Relaxed surfaces of Hf2As3 (P4/nmm)

Miller indices refer to the conventional cell with roughly a = 3.7 Å, c = 14.2 Å. A slab's termination, or an adsorbate's site, needn't be the most stable one. Unless it was free, the lattice is the bulk crystal's, which may come from another functional.

A (001) slab (6 As and 4 Hf atoms), relaxed in r2SCAN with the first 2 atoms held:
10
Lattice="3.7395 0 0 0 3.7395 0 0 0 26.6993" pbc="T T F"
Hf 0 1.87 12.7
As 1.87 0 13.651
As 0 1.87 7.469
Hf 1.87 0 8.403
As 0 0 10.562
As 1.87 1.87 10.562
As 0 1.87 15.972
Hf 1.87 0 16.432
Hf 0 1.87 18.667
As 1.87 0 19.238

A (111) slab (24 As and 16 Hf atoms), relaxed in r2SCAN:
40
Lattice="5.2885 0 0 2.6442 14.384 0 0 0 24.6155" pbc="T T F"
As 3.966 2.665 7.605
As 1.322 5.191 8.012
Hf 1.322 2.129 8.088
As 2.618 14.048 8.278
As 5.315 14.048 8.278
Hf 3.966 5.232 8.378
As 3.966 7.989 8.406
Hf 6.611 7.887 8.769
As 6.611 10.668 8.998
Hf 3.966 11.663 9.374
Hf 3.966 1.396 10.217
As 1.322 2.295 10.603
As 3.966 4.645 10.843
Hf 1.322 5.017 10.82
As 2.648 13.469 10.97
As 5.284 13.469 10.97
Hf 3.966 7.437 11.133
As 6.611 7.735 11.287
As 3.966 10.168 11.634
Hf 6.611 11.131 11.728
Hf 1.322 0.823 12.887
As 3.966 1.786 12.982
As 1.322 4.218 13.328
Hf 3.966 4.517 13.482
As 2.64 12.868 13.646
As 5.292 12.868 13.646
Hf 1.322 6.936 13.796
As 3.966 7.308 13.772
As 6.611 9.659 14.012
Hf 3.966 10.558 14.398
Hf 3.966 0.291 15.241
As 1.322 1.285 15.618
Hf 1.322 4.067 15.847
As 3.966 3.964 16.209
Hf 3.966 6.722 16.238
As 2.67 12.29 16.338
As 5.262 12.29 16.338
Hf 6.611 9.825 16.528
As 1.322 6.763 16.604
As 3.966 9.289 17.01
